Relaxed structures: amorphous SiO2/HfO2 with an oxide layer of 75% Sr and 25% Gd

Each slab has the added oxide between SiO2 below and HfO2 above. Learned potentials melted, quenched and relaxed it. DFT then relaxed only its middle, for up to 12 steps.

A slab (Gd2Hf24O105Si24Sr6), relaxed in r2SCAN:
161
Lattice="10.5 0 0 0 10.5 0 0 0 29" pbc="T T F"
O 4.412 6.795 5.202
O 7.144 5.593 5.303
O 6.762 8.245 5.341
O 9.366 8.758 5.35
O 7.743 0.365 5.536
O 1.712 7.989 5.532
O 1.966 5.513 5.738
Si 6.051 6.814 5.717
O 9.973 4.476 5.785
Si 2.872 6.86 5.923
Si 7.913 9.271 5.931
O 7.751 3.126 6.081
Si 8.308 4.665 6.107
O 5.55 1.588 6.212
Si 0.274 8.526 6.17
Si 7.18 1.645 6.411
Si 0.908 4.649 6.644
O 0.64 10.018 6.661
O 3.124 0.401 6.762
O 1.903 3.441 7.167
Si 4.538 0.977 7.33
O 5.881 6.712 7.329
O 10.245 7.582 7.37
O 8.402 5.485 7.504
O 3.268 7.054 7.5
Si 1.796 0.036 7.632
O 7.734 9.245 7.579
O 4.245 4.676 7.705
O 7.498 1.3 7.989
O 0.429 5.288 8.076
Si 4.544 6.226 8.087
Si 3.195 3.532 8.179
Si 9.655 6.299 8.155
O 5.365 10.351 8.18
O 4.045 2.17 8.287
O 1.057 1.199 8.527
Si 6.973 10.341 8.538
O 2.264 9.379 8.678
O 8.968 6.798 9.494
O 2.848 3.975 9.71
O 4.455 6.188 9.714
Si 0.761 1.28 10.095
O 7.131 10.32 10.096
Si 2.465 9.351 10.337
Si 3.692 5.056 10.641
O 10.168 2.168 10.676
O 1.749 0.276 10.82
O 1.644 8.093 10.87
O 3.926 9.379 11.034
Sr 5.489 1.218 11.067
Si 9.096 6.69 11.079
O 0.088 6.098 11.265
O 4.784 4.179 11.455
O 2.664 5.757 11.651
O 8.656 8.142 11.654
O 8.144 5.573 11.794
Si 1.422 6.814 11.847
O 5.999 8.399 12.371
Si 4.561 9.191 12.649
Sr 9.017 2.586 12.728
O 6.412 2.687 12.834
Si 7.554 8.495 12.812
Si 5.387 3.921 12.988
O 4.837 0.206 13.093
Si 7.828 5.654 13.415
O 1.157 7.02 13.383
O 6.249 5.247 13.484
O 7.825 9.928 13.503
O 0.773 10.275 13.486
O 3.619 8.376 13.638
O 0.722 2.429 13.945
O 7.862 7.235 13.883
O 4.199 3.806 14.068
O 8.864 4.746 14.216
Sr 1.609 4.652 14.451
Si 0.543 0.946 14.555
Gd 1.692 8.71 14.758
O 9.311 1.124 14.861
Si 8.393 10.246 15.039
Sr 5.229 1.542 15.158
O 9.448 9.11 15.389
Sr 5.184 5.472 15.728
O 1.293 0.327 15.91
O 7.131 0.03 16.019
O 1.147 6.979 16.052
O 6.43 3.446 16.179
Gd 9.236 7.179 16.235
Sr 9.069 3.242 16.285
O 0.894 3.714 16.41
O 7.234 6.356 16.622
O 2.609 8.79 17.723
O 10.158 5.792 17.796
O 5.274 1.51 17.865
O 2.614 1.694 17.906
O 7.939 8.647 17.918
O 0.078 8.713 17.941
O 0.024 1.67 17.975
O 2.502 5.199 17.983
O 5.39 8.693 17.972
O 7.794 1.694 18.097
Hf 6.409 3.275 18.135
O 5.375 5.22 18.127
Hf 1.443 7.021 18.066
Hf 1.411 10.483 18.071
Hf 1.476 3.332 18.185
Hf 6.741 10.396 18.203
Hf 6.6 7.077 18.354
O 8.148 3.972 18.851
Hf 3.972 8.747 19.448
Hf 3.988 1.644 19.493
Hf 9.29 1.62 19.485
Hf 3.916 5.238 19.529
Hf 9.402 5.312 19.538
Hf 9.312 8.693 19.49
O 2.895 7.037 19.606
O 2.829 10.435 19.649
O 2.949 3.429 19.728
O 8.126 6.875 19.658
O 8.141 10.388 19.704
O 5.438 3.314 19.949
O 0.1 3.511 19.853
O 5.418 10.447 19.917
O 0.145 10.476 19.875
O 0.225 7.006 19.956
O 5.356 6.992 20.001
O 4.258 1.712 21.608
O 9.512 1.71 21.584
O 4.257 5.211 21.607
O 9.511 5.209 21.584
O 4.257 8.71 21.608
O 9.511 8.71 21.584
O 1.54 1.704 21.793
O 6.785 1.713 21.792
O 1.539 5.206 21.791
O 6.784 5.21 21.792
O 1.54 8.706 21.794
O 6.782 8.711 21.794
Hf 0.425 3.455 22.069
Hf 5.67 3.461 22.09
Hf 0.425 6.956 22.069
Hf 5.67 6.96 22.089
Hf 0.426 10.455 22.072
Hf 5.67 10.462 22.089
Hf 3.005 1.704 23.191
Hf 8.262 1.71 23.172
Hf 3.004 5.205 23.189
Hf 8.262 5.209 23.171
Hf 3.006 8.705 23.191
Hf 8.261 8.709 23.172
O 9.556 3.457 23.54
O 9.555 6.96 23.538
O 9.553 10.46 23.54
O 1.858 3.455 23.607
O 4.301 3.459 23.565
O 7.116 3.462 23.608
O 1.857 6.954 23.607
O 4.301 6.956 23.564
O 7.115 6.96 23.606
O 1.857 10.455 23.612
O 4.301 10.459 23.564
O 7.114 10.463 23.607

A slab (Gd2Hf24O105Si24Sr6), relaxed in r2SCAN:
161
Lattice="10.5 0 0 0 10.5 0 0 0 29" pbc="T T F"
O 4.008 6.889 5.204
O 0.987 2.714 5.342
O 1.86 5.415 5.33
O 1.375 8.033 5.388
O 0.278 0.039 5.535
O 5.607 4.732 5.574
O 6.736 7.254 5.589
O 9.162 8.438 5.742
Si 2.464 6.873 5.801
O 5.872 1.86 5.925
Si 5.41 6.345 5.898
Si 0.933 4.253 5.963
Si 0.179 8.973 6.041
O 9.908 4.815 6.069
Si 1.073 1.298 6.194
O 6.916 9.828 6.188
O 2.594 0.757 6.415
Si 6.163 3.413 6.391
O 7.766 3.491 6.41
Si 7.649 8.38 6.38
Si 6.219 0.589 6.922
Si 8.824 4.387 7.21
O 2.664 7.051 7.421
O 1.383 4.031 7.493
O 5.21 6.527 7.497
O 4.829 0.07 7.618
O 0.377 8.959 7.639
O 0.527 1.597 7.724
Si 3.307 0.58 7.87
O 5.564 3.476 7.892
O 8.032 5.595 7.89
O 7.292 1.156 8.034
O 7.77 8.082 7.99
Si 3.836 6.4 8.348
O 9.531 3.603 8.45
O 3.392 2.081 8.492
Si 0.557 3.048 8.472
O 3.46 4.846 8.47
Si 4.21 3.451 8.756
O 2.446 10.055 8.832
Si 7.989 6.829 8.968
Si 1.079 9.251 9.055
Si 7.527 0.953 9.619
O 4.077 6.974 9.822
O 1.292 7.827 9.759
O 9.323 6.861 9.885
O 1.091 2.941 9.986
O 6.73 6.792 10
O 8.012 9.955 10.139
O 0.222 10.116 10.117
O 8.905 1.636 10.215
O 4.576 3.369 10.346
O 6.281 1.454 10.492
O 1.033 5.452 10.501
Si 0.275 6.899 10.638
Si 5.403 7.463 10.694
O 5.241 9.063 10.734
Si 9.379 0.152 10.814
O 3.833 0.787 11.181
Si 4.922 2.003 11.204
Si 1.015 3.988 11.235
Si 4.316 9.833 11.866
O 10.108 3.879 12.025
O 5.228 6.8 12.13
O 0.386 7.329 12.17
O 2.217 3.903 12.27
O 9.461 0.063 12.396
Sr 2.852 6.367 12.365
O 3.071 8.955 12.393
Sr 6.267 4.684 12.553
O 5.23 2.483 12.69
O 5.239 10.227 13.106
Sr 0.887 9.4 13.236
O 7.968 3.2 13.342
Sr 7.305 0.897 13.369
Si 9.295 4.066 13.397
O 8.891 5.588 13.78
Sr 3.209 2.701 14.066
O 4.345 4.82 14.14
O 10.263 3.547 14.713
Sr 4.474 9.334 15.078
O 2.209 10.36 15.219
O 8.738 1.451 15.429
O 2.804 7.298 15.608
O 6.751 10.048 15.559
Gd 4.623 5.988 15.764
Si 9.4 2.826 15.893
Gd 8.881 6.171 15.853
O 6.796 6.963 15.968
O 8.28 3.921 16.419
O 2.346 2.272 16.52
Hf 8.075 0.079 16.76
O 10.368 7.643 16.794
Hf 1.59 0.369 16.909
O 10.128 10.246 16.962
O 10.381 2.477 17.212
O 3.003 5.178 17.246
Hf 1.766 6.981 17.234
O 5.473 2.248 17.375
O 0.413 5.227 17.408
O 4.927 8.527 17.495
O 5.682 5.232 17.636
Hf 1.738 3.658 17.729
Hf 6.859 3.537 17.934
Hf 6.679 7.49 17.903
O 1.783 8.942 17.987
O 8.111 8.943 18.127
O 7.878 1.516 18.154
O 8.229 6.179 18.172
O 3.099 0.419 18.379
Hf 10.144 8.847 18.554
Hf 4.458 1.78 19
O 3.082 7.016 18.954
Hf 3.824 9.016 19.027
Hf 9.558 1.968 19.111
O 3.159 3.466 19.122
Hf 4.236 5.321 19.072
Hf 9.701 5.305 19.084
O 8.428 3.69 19.252
O 0.109 0.192 19.461
O 0.46 3.533 19.483
O 0.213 7.073 19.48
O 5.313 0.015 19.563
O 5.655 3.564 19.596
O 5.628 6.986 19.567
O 4.363 1.824 21.17
O 9.613 1.827 21.159
O 4.363 5.323 21.17
O 9.617 5.329 21.156
O 4.359 8.831 21.171
O 9.613 8.838 21.156
O 1.645 1.828 21.361
O 6.891 1.825 21.364
O 1.645 5.325 21.358
O 6.891 5.328 21.356
O 1.642 8.83 21.363
O 6.889 8.828 21.357
Hf 0.528 0.08 21.643
Hf 0.53 3.576 21.641
Hf 0.532 7.077 21.639
Hf 5.774 0.077 21.653
Hf 5.778 3.576 21.65
Hf 5.777 7.077 21.651
Hf 8.368 1.826 22.746
Hf 8.367 5.328 22.741
Hf 8.366 8.828 22.742
Hf 3.115 1.825 22.756
Hf 3.114 5.323 22.754
Hf 3.113 8.827 22.757
O 4.41 0.076 23.131
O 9.662 0.08 23.119
O 4.411 3.573 23.126
O 9.662 3.579 23.112
O 4.412 7.075 23.126
O 9.664 7.08 23.109
O 1.967 0.078 23.177
O 7.221 0.075 23.175
O 1.966 3.577 23.177
O 7.222 3.581 23.172
O 1.969 7.074 23.172
O 7.223 7.079 23.17

A slab (Gd2Hf24O105Si24Sr6), relaxed in r2SCAN:
161
Lattice="10.5 0 0 0 10.5 0 0 0 29" pbc="T T F"
O 7.545 0.778 5.101
O 10.329 0.141 5.217
O 1.851 8.677 5.329
O 4.796 1.503 5.445
O 2.401 5.958 5.547
O 2.276 0.732 5.595
O 6.737 3.185 5.613
Si 8.825 0.057 5.83
O 4.416 7.71 5.83
O 8.548 8.969 5.825
Si 6.364 1.635 5.858
Si 1.202 10.078 5.922
O 6.147 5.694 6.025
Si 2.773 7.508 5.982
O 2.776 3.269 6.105
Si 3.366 1.736 6.212
Si 2.027 4.667 6.515
O 0.393 4.509 6.561
Si 6.69 4.343 6.726
O 9.346 6.672 6.766
Si 5.548 6.995 6.787
Si 8.456 7.984 7.09
O 8.212 4.478 7.268
O 6.854 7.806 7.299
O 8.913 0.657 7.362
O 6.475 1.238 7.44
Si 9.656 5.201 7.377
O 0.888 9.844 7.513
O 2.497 7.604 7.582
O 3.584 1.217 7.727
O 5.593 3.934 7.868
O 2.55 5.073 8.003
O 4.798 6.534 8.147
Si 7.773 1.135 8.424
O 9.142 8.653 8.395
Si 3.217 6.475 8.493
Si 0.05 9.358 8.815
O 10.115 5.268 8.924
O 7.619 2.646 9.06
Si 3.366 1.864 9.183
O 2.157 2.945 9.366
Si 6.112 3.336 9.365
O 0.545 7.818 9.512
O 7.906 0.247 9.72
O 4.844 2.307 9.668
O 0.418 10.367 10.026
O 3.163 6.712 10.076
O 3.014 0.645 10.182
Si 0.02 6.363 10.157
Si 1.733 3.768 10.759
O 6.367 3.931 10.812
O 1.119 5.289 10.795
O 5.057 8.49 10.756
Sr 7.308 8.824 10.899
Si 1.82 10.339 10.876
Si 3.708 7.804 11.166
O 2.435 8.923 11.296
O 9.49 6.72 11.377
Sr 8.272 2.093 11.548
O 0.587 2.805 11.483
O 3.023 3.78 11.666
Sr 4.771 2.384 12.211
O 1.578 0.482 12.338
O 7.014 0.184 12.457
O 3.624 7.358 12.729
Si 0.687 1.827 12.82
O 9.74 1.475 13.266
Sr 2.874 5.199 13.555
Gd 3.068 9.389 13.695
O 4.745 0.23 13.762
Gd 9.567 6.636 13.769
Si 6.373 0.436 13.903
O 1.72 2.381 13.97
O 4.783 3.845 14.091
O 6.662 2.071 14.182
O 0.387 5.164 14.523
O 0.314 8.149 14.492
Si 5.993 3.357 15.004
O 7.056 4.639 15.109
O 6.967 10.03 15.11
O 1.587 10.49 15.171
Si 1.643 1.597 15.444
O 8.013 7.079 15.473
O 3.116 8.189 15.648
O 2.933 4.903 16.024
Si 7.033 5.921 16.122
O 2.973 1.946 16.237
O 0.432 2.414 16.211
O 5.651 6.909 16.187
Hf 1.216 8.599 16.16
Hf 0.815 4.453 16.324
O 5.61 2.924 16.515
Hf 6.841 8.758 16.555
Hf 3.665 6.629 16.932
O 1.46 6.745 17.087
Hf 3.831 3.353 17.294
O 9.924 5.035 17.543
O 7.338 5.531 17.633
O 5.441 9.48 17.692
O 0.843 9.736 17.713
O 8.238 9.181 17.859
Sr 9.585 1.069 17.988
O 4.643 5.118 17.967
O 1.816 4.193 18.175
O 8.162 2.816 18.777
O 4.012 7.408 18.784
Hf 0.638 6.139 18.987
O 3.748 2.555 19.105
Hf 8.441 4.668 19.069
O 1.087 1.434 19.407
O 9.28 6.84 19.394
O 1.442 7.776 19.515
Hf 5.043 9.047 19.58
Hf 1.366 9.726 19.637
Hf 1.905 3.116 19.844
Hf 4.988 5.85 19.765
O 6.41 7.502 19.81
Hf 8.293 8.518 19.79
Sr 6.093 2.168 19.941
O 10.443 4.577 20.171
O 6.65 4.751 20.223
O 9.933 9.809 20.215
O 3.332 9.977 20.213
O 6.712 10.076 20.237
O 3.249 4.957 20.355
O 1.467 3.417 21.917
O 4.968 3.417 21.915
O 8.471 3.419 21.913
O 1.46 8.669 21.91
O 4.97 8.667 21.91
O 8.48 8.669 21.91
O 1.468 0.696 22.104
O 4.969 0.692 22.105
O 8.471 0.696 22.101
O 1.466 5.943 22.106
O 4.967 5.942 22.107
O 8.468 5.945 22.102
Hf 3.215 4.828 22.4
Hf 6.718 4.829 22.396
Hf 10.216 4.826 22.397
Hf 3.216 10.082 22.393
Hf 6.721 10.08 22.391
Hf 10.219 10.077 22.395
Hf 1.467 2.162 23.499
Hf 4.969 2.164 23.496
Hf 8.471 2.162 23.495
Hf 1.465 7.416 23.494
Hf 4.968 7.415 23.493
Hf 8.47 7.415 23.492
O 3.218 1.016 23.92
O 6.72 1.015 23.919
O 10.218 1.012 23.922
O 3.218 3.457 23.872
O 6.72 3.457 23.867
O 10.214 3.454 23.871
O 3.216 6.268 23.922
O 6.718 6.267 23.92
O 10.215 6.263 23.922
O 3.214 8.708 23.861
O 6.721 8.707 23.861
O 10.219 8.706 23.872

A slab (Gd2Hf24O105Si24Sr6), relaxed in r2SCAN:
161
Lattice="10.5 0 0 0 10.5 0 0 0 29" pbc="T T F"
O 6.318 6.711 5.23
O 3.939 5.173 5.253
O 8.316 8.392 5.408
O 9.181 1.003 5.55
O 1.421 1.264 5.484
O 1.202 4.577 5.548
O 3.978 0.631 5.684
O 8.992 4.563 5.746
O 5.67 9.144 5.716
O 0.269 9.429 5.684
O 10.44 6.802 5.756
O 6.534 1.057 5.909
Si 5.37 5.598 5.921
Si 6.825 8.054 5.991
Si 0.126 0.5 6.067
O 6.305 4.277 6.078
Si 2.709 4.539 6.14
Si 9.786 8.22 6.114
Si 10.389 5.257 6.229
Si 5.329 0.082 6.359
Si 2.78 1.459 6.353
O 3.137 3.019 6.438
Si 7.97 1.132 6.631
Si 7.769 4.099 6.736
O 8.038 2.604 7.266
O 4.993 6.322 7.322
O 2.613 5.385 7.525
O 7.034 8.044 7.62
O 0.086 0.824 7.679
O 9.595 8.329 7.73
O 8.042 10.459 7.743
O 2.591 0.856 7.854
O 10.423 5.112 7.863
O 5.168 0.045 7.982
O 7.86 4.992 8.086
Si 8.206 8.943 8.309
Si 3.793 6.082 8.365
Si 1.27 0.757 8.781
Si 9.235 4.966 8.955
O 3.11 7.22 9.23
O 4.573 5.099 9.423
Si 4.65 0.31 9.517
O 1.296 2.266 9.458
O 9.127 6.437 9.756
O 8.136 8.838 9.905
O 3.893 9.479 9.973
O 1.217 10.247 10.017
O 3.65 1.465 10.137
O 9.748 4.057 10.138
O 6.018 0.523 10.307
Si 3.338 8.121 10.552
Si 2.387 2.374 10.654
Si 8.203 7.4 10.654
O 5.682 3.062 10.836
Si 4.644 4.274 10.803
O 8.134 1.953 10.928
O 6.735 6.817 10.918
O 3.067 3.832 10.99
Si 6.611 1.751 11.184
O 1.824 8.136 11.2
Sr 0.607 5.82 11.337
Si 1.363 9.712 11.593
O 4.329 7.585 11.677
O 1.585 2.045 11.998
Gd 9.846 2.699 12.051
O 5.034 5.196 12.08
Si 5.635 6.719 12.115
O 9.017 7.534 12.056
O 10.35 9.778 12.157
O 2.421 10.091 12.714
O 6.336 1.313 12.769
O 10.119 4.613 12.986
Si 9.371 8.821 13.048
O 7.991 9.653 13.26
O 6.184 7.067 13.554
Si 7.588 0.691 13.709
Sr 3.317 1.69 13.768
O 8.825 1.68 13.751
O 10.088 8.158 14.301
Sr 8.844 5.838 14.601
O 4.409 3.452 14.96
Sr 1.873 8.982 14.993
O 6.826 0.51 15.129
Sr 5.119 5.655 15.223
Sr 5.843 8.842 15.499
O 3.39 0.322 15.736
Gd 6.083 2.47 15.813
O 3.567 7.445 15.81
O 7.578 4.116 16.026
O 7.41 7.043 16.217
O 2.014 9.113 17.485
O 9.775 2.11 17.63
O 2.101 2.243 17.59
O 4.652 2.247 17.616
O 2.008 5.572 17.565
O 4.583 5.555 17.626
O 9.531 5.672 17.581
O 9.755 9.232 17.611
O 7.245 9.351 17.631
Hf 3.225 0.4 17.703
O 7.292 2.018 17.694
O 4.563 9.162 17.691
Hf 8.539 3.786 17.753
Hf 3.22 7.393 17.774
Hf 8.448 7.584 17.755
Hf 3.159 3.915 18.022
Hf 8.493 0.405 18.109
O 6.985 4.115 19.002
Hf 0.675 2.161 19.124
Hf 0.538 5.678 19.088
O 6.972 7.288 19.102
Hf 0.66 9.126 19.102
O 1.733 0.389 19.229
Hf 5.877 2.133 19.203
Hf 5.751 5.693 19.228
Hf 5.868 9.194 19.17
O 1.715 7.381 19.272
O 1.745 3.932 19.444
O 4.514 0.469 19.533
O 7.042 0.413 19.553
O 9.754 0.418 19.642
O 4.472 3.894 19.639
O 9.733 3.91 19.555
O 4.462 7.399 19.584
O 9.721 7.42 19.567
O 0.378 2.162 21.253
O 5.628 2.163 21.255
O 0.379 5.672 21.25
O 5.629 5.668 21.254
O 0.38 9.169 21.252
O 5.629 9.169 21.254
O 3.101 2.172 21.448
O 8.351 2.173 21.448
O 3.101 5.672 21.449
O 8.35 5.672 21.447
O 3.101 9.171 21.447
O 8.352 9.17 21.448
Hf 4.217 0.421 21.737
Hf 9.467 0.422 21.735
Hf 4.215 3.922 21.741
Hf 9.464 3.923 21.737
Hf 4.216 7.423 21.738
Hf 9.467 7.422 21.735
Hf 1.631 2.169 22.837
Hf 6.881 2.169 22.839
Hf 1.63 5.671 22.837
Hf 6.881 5.671 22.839
Hf 1.63 9.17 22.837
Hf 6.882 9.17 22.838
O 0.337 0.421 23.209
O 5.588 0.422 23.21
O 0.338 3.923 23.206
O 5.588 3.921 23.212
O 0.337 7.423 23.209
O 5.588 7.425 23.21
O 2.778 0.421 23.261
O 8.029 0.42 23.261
O 2.778 3.921 23.265
O 8.029 3.922 23.264
O 2.778 7.421 23.262
O 8.03 7.419 23.263

A slab (Gd2Hf24O105Si24Sr6), relaxed in r2SCAN:
161
Lattice="10.5 0 0 0 10.5 0 0 0 29" pbc="T T F"
O 1.486 5.811 5.069
O 2.027 2.975 5.325
O 1.448 0.438 5.363
O 0.643 8.482 5.426
O 9.312 0.175 5.744
O 3.98 1.221 5.74
O 10.128 4.132 5.822
Si 1.259 4.335 5.783
O 6.756 0.891 5.906
Si 1.515 7.2 5.978
O 5.111 9.277 5.987
Si 0.287 9.986 5.985
Si 2.407 1.551 6.059
O 3.102 7.544 6.192
Si 5.26 0.381 6.311
Si 8.188 0.898 6.718
Si 4.492 8.036 6.87
O 8.543 2.497 7.045
O 7.865 5.227 6.999
Si 9.067 4.085 7.077
O 5.612 6.841 7.066
O 1.867 4.511 7.286
O 0.76 6.857 7.384
O 0.387 9.993 7.608
O 2.063 1.444 7.689
O 5.217 0.581 7.912
Si 6.961 6.324 7.864
O 8.077 10.421 8.063
Si 0.943 5.465 8.206
O 10.018 4.666 8.329
O 7.754 7.709 8.297
O 4.125 8.691 8.327
Si 0.948 0.635 8.61
Si 7.815 9.158 8.993
Si 4.861 9.972 9.02
O 6.652 5.417 9.196
O 10.415 1.706 9.328
O 1.65 5.848 9.598
O 1.824 10.332 9.642
O 6.358 9.496 9.661
O 9.152 9.141 9.886
O 8.363 3.457 10.135
O 4.045 10.067 10.427
Si 7.156 4.563 10.522
Si 9.655 2.552 10.562
O 5.913 3.566 10.993
Si 1.539 6.665 10.981
Si 2.461 9.65 10.959
O 2.576 7.945 11.114
O 0.289 3.55 11.25
O 0.015 7.194 11.177
Si 9.902 8.733 11.248
O 0.711 9.641 11.577
O 9.309 1.454 11.721
O 7.449 5.559 11.716
O 1.905 5.541 12.135
O 4.741 1.596 12.275
O 2.669 0.052 12.403
Si 5.407 3.088 12.442
O 8.826 8.825 12.387
Si 0.885 4.254 12.613
Sr 7.3 0.065 12.793
Gd 0.543 0.939 12.99
Si 4.02 0.509 13.215
O 4.386 4.042 13.204
O 6.658 2.635 13.432
O 1.685 3.023 13.367
Sr 4.105 6.495 13.351
Sr 8.636 6.636 13.374
O 10.36 4.918 13.623
O 5.011 9.833 13.679
O 0.376 9.769 14.393
O 2.784 8.333 14.486
O 3.539 0.982 14.733
O 7.762 8.884 14.725
Si 7.478 2.952 14.815
O 8.665 1.873 14.851
O 7.738 4.572 14.894
Gd 3.186 3.242 15.069
Si 1.308 8.668 15.136
O 5.212 7.772 15.155
O 4.41 5.102 15.603
O 0.616 7.335 15.693
Si 6.709 8.221 15.713
Hf 4.109 9.409 15.659
Sr 9.972 4.968 16.033
Sr 9.247 10.385 16.125
O 6.453 2.936 16.163
Hf 6.213 5.105 16.322
O 7.266 6.802 16.269
O 1.37 3.274 16.428
O 1.943 9.638 16.352
O 6.114 9.5 16.61
Sr 2.058 6.647 17.727
O 8.296 4.237 17.815
O 3.688 8.702 17.822
O 8.625 8.784 17.861
O 3.105 1.244 18.058
O 8.266 1.185 18.088
O 5.783 1.065 18.158
O 2.894 4.441 18.196
O 5.708 4.67 18.194
Hf 1.757 2.772 18.3
Hf 6.87 2.78 18.329
Hf 2.011 9.962 18.354
O 0.542 0.85 18.464
O 10.331 6.113 18.575
Hf 6.939 9.83 18.553
O 6.221 7.95 18.875
O 0.841 8.54 19.034
O 0.128 3.183 19.41
Hf 9.477 7.963 19.403
Hf 9.249 4.741 19.5
Hf 9.495 1.338 19.633
Hf 4.255 4.518 19.611
Hf 4.446 1.18 19.673
Hf 4.536 8.285 19.679
O 5.531 2.887 19.881
O 3.554 6.458 19.957
O 3.005 2.85 20.133
O 8.171 2.894 20.083
O 3.064 9.963 20.104
O 5.604 10.032 20.094
O 8.513 9.957 20.1
O 8.329 6.419 20.167
O 9.515 1.186 21.748
O 4.268 1.176 21.76
O 4.272 4.679 21.758
O 9.517 4.683 21.752
O 4.272 8.171 21.763
O 9.519 8.18 21.753
O 1.741 1.171 21.944
O 1.742 4.671 21.946
O 6.987 1.186 21.952
O 6.99 4.688 21.957
O 1.746 8.17 21.951
O 6.99 8.183 21.955
Hf 2.858 2.923 22.238
Hf 8.103 2.936 22.237
Hf 2.86 6.419 22.241
Hf 8.105 6.435 22.241
Hf 2.858 9.922 22.243
Hf 8.103 9.935 22.235
Hf 0.268 1.174 23.332
Hf 5.519 1.181 23.346
Hf 0.269 4.671 23.336
Hf 5.519 4.681 23.348
Hf 0.27 8.172 23.337
Hf 5.521 8.178 23.35
O 4.225 2.931 23.715
O 9.475 2.931 23.708
O 4.222 6.423 23.723
O 9.473 6.429 23.714
O 4.222 9.928 23.721
O 9.472 9.935 23.706
O 1.417 2.92 23.759
O 6.668 2.932 23.768
O 1.414 6.418 23.76
O 6.667 6.435 23.774
O 1.413 9.921 23.76
O 6.665 9.932 23.765

A slab (Gd2Hf24O105Si24Sr6), relaxed in r2SCAN:
161
Lattice="10.5 0 0 0 10.5 0 0 0 29" pbc="T T F"
O 1.109 0.936 5.135
O 3.78 10.468 5.056
O 9.047 0.356 5.345
O 6.567 9.819 5.315
O 8.426 7.992 5.473
Si 2.573 0.771 5.816
Si 8.095 9.594 5.847
Si 10.237 1.318 5.97
O 10.096 2.97 5.98
O 6.473 6.124 5.972
Si 5.128 10.182 5.98
O 3.135 2.263 6.154
O 8.878 5.301 6.219
Si 7.968 6.648 6.329
O 5.051 3.951 6.499
O 5.435 1.147 6.662
Si 9.962 4.317 6.942
O 4.681 8.892 6.865
Si 4.541 2.48 6.95
Si 5.628 5.337 7.122
O 0.673 5.413 7.222
O 2.347 10.496 7.251
O 10.433 0.871 7.524
O 8.275 9.634 7.46
O 2.32 7.533 7.64
O 4.578 6.407 7.73
O 7.896 7.128 7.898
Si 3.906 7.888 7.879
Si 0.96 6.769 8.115
O 10.276 7.886 8.103
O 6.603 4.826 8.321
Si 1.273 0.52 8.355
O 9.624 3.639 8.389
Si 8.754 8.41 8.412
O 4.354 2.448 8.557
O 1.8 1.951 8.945
O 2.81 4.438 9.274
O 4.316 8.465 9.339
Si 3.033 2.848 9.431
O 1.189 9.889 9.511
O 1.147 6.337 9.714
Si 8.938 3.451 9.837
O 7.998 2.207 9.872
Si 6.624 5.08 9.927
O 8.378 8.857 9.921
O 6.134 6.609 10.156
O 8.248 4.932 10.251
Si 2.418 5.562 10.383
Sr 5.985 1.519 10.613
Si 4.86 7.518 10.555
O 5.821 4.041 10.827
O 3.586 6.548 10.833
O 3.329 2.562 10.997
O 10.121 3.409 11.007
O 0.022 0.811 11.143
Si 0.91 9.941 11.158
Si 8.638 8.981 11.544
O 10.269 8.78 11.621
O 5.368 8.475 11.749
O 1.991 4.793 11.761
Si 10.416 2.144 12.009
O 2.158 9.945 12.106
Sr 9.693 5.809 12.153
Si 2.657 3.372 12.308
O 7.885 7.721 12.294
O 8.053 10.299 12.256
O 1.371 2.442 12.695
O 6.633 1.84 12.891
Si 6.298 7.767 12.971
O 9.295 1.937 13.123
Gd 6.3 4.134 13.151
O 5.682 6.303 13.2
Si 7.916 1.01 13.426
O 3.751 3.402 13.436
O 8.343 4.653 13.493
Sr 3.106 0.728 13.962
O 6.243 8.684 14.257
O 8.039 0.831 15.004
O 0.795 3.279 15.33
Sr 8.984 3.284 15.34
O 5.903 4.101 15.311
Sr 4.189 5.912 15.371
O 5.068 0.994 15.583
Gd 5.389 9.381 16.172
O 2.468 1.281 16.252
Si 1.883 2.803 16.342
O 3.626 8.022 16.319
Hf 5.112 2.736 16.43
O 3.2 3.856 16.372
Sr 8.199 0.723 17.708
O 6.656 2.9 17.734
O 6.785 9.144 17.827
O 1.55 2.789 17.97
O 9.358 2.935 17.953
O 4.244 5.93 18.064
O 1.747 6.108 18.057
O 6.918 6.082 18.113
O 9.491 9.227 18.092
O 1.745 9.577 18.091
O 4.257 9.806 18.143
O 9.39 6.043 18.187
O 4.138 2.52 18.261
Hf 2.892 7.859 18.254
Hf 2.825 0.772 18.417
Hf 2.859 4.448 18.549
Hf 8.066 4.411 18.57
Hf 8.15 7.746 18.566
O 6.596 0.813 19.591
Hf 0.091 2.589 19.608
Hf 0.322 6.131 19.638
Hf 5.513 6.09 19.642
Hf 0.251 9.587 19.593
O 1.37 0.935 19.735
Hf 5.559 2.491 19.72
Hf 5.583 9.581 19.663
O 1.386 7.849 19.808
O 1.345 4.347 19.89
O 6.622 4.276 19.948
O 4.138 7.824 19.94
O 9.435 0.88 20.023
O 6.686 7.832 19.992
O 4.089 0.833 20.142
O 9.319 4.303 20.141
O 4.108 4.372 20.125
O 9.385 7.784 20.163
O 0.009 2.583 21.75
O 0.012 6.079 21.748
O 0.011 9.58 21.75
O 5.262 2.583 21.755
O 5.261 6.084 21.756
O 5.264 9.58 21.754
O 7.982 2.584 21.943
O 7.984 6.086 21.943
O 7.986 9.584 21.944
O 2.736 2.585 21.952
O 2.735 6.086 21.95
O 2.734 9.587 21.952
Hf 3.85 0.835 22.243
Hf 9.099 0.835 22.231
Hf 3.85 4.337 22.24
Hf 9.099 4.335 22.23
Hf 3.848 7.837 22.242
Hf 9.1 7.835 22.23
Hf 1.263 2.584 23.336
Hf 6.516 2.582 23.337
Hf 1.262 6.082 23.336
Hf 6.518 6.085 23.337
Hf 1.261 9.583 23.337
Hf 6.518 9.581 23.337
O 5.224 0.833 23.712
O 10.47 0.834 23.705
O 5.223 4.337 23.713
O 10.469 4.335 23.704
O 5.222 7.839 23.712
O 10.469 7.834 23.705
O 2.41 0.835 23.767
O 7.665 0.833 23.759
O 2.411 4.335 23.764
O 7.663 4.335 23.756
O 2.408 7.835 23.765
O 7.666 7.833 23.761
